Relaxed surfaces of Y2CBr2 (R-3m)

Miller indices refer to the conventional cell with roughly a = 3.7 Å, c = 29.8 Å. A slab's termination, or an adsorbate's site, needn't be the most stable one. Unless it was free, the lattice is the bulk crystal's, which may come from another functional.

A (0001) slab (4 Br, 2 C and 4 Y atoms), relaxed in r2SCAN+rVV10:
10
Lattice="3.7545 0 0 -1.8773 3.2515 0 0 0 31.6025" pbc="T T F"
Br 0 0 7.708
Y 1.877 1.084 9.629
C 0 2.168 10.959
Y 0 0 12.289
Br 1.877 1.084 14.209
Br 0 2.168 17.394
Y 0 0 19.314
C 1.877 1.084 20.644
Y 0 2.168 21.974
Br 0 0 23.895

A (0001) slab (6 Br, 3 C and 6 Y atoms), relaxed in r2SCAN+rVV10 with the first 5 atoms held:
15
Lattice="3.7545 0 0 -1.8773 3.2515 0 0 0 41.4029" pbc="T T F"
Br 0 2.168 17.45
Y 0 0 19.37
C 1.877 1.084 20.701
Y 0 2.168 22.033
Br 0 0 23.952
Br 0 0 7.708
Y 1.877 1.084 9.629
C 0 2.168 10.959
Y 0 0 12.289
Br 1.877 1.084 14.209
Br 1.877 1.084 27.194
Y 0 2.168 29.114
C 0 0 30.444
Y 1.877 1.084 31.774
Br 0 2.168 33.695
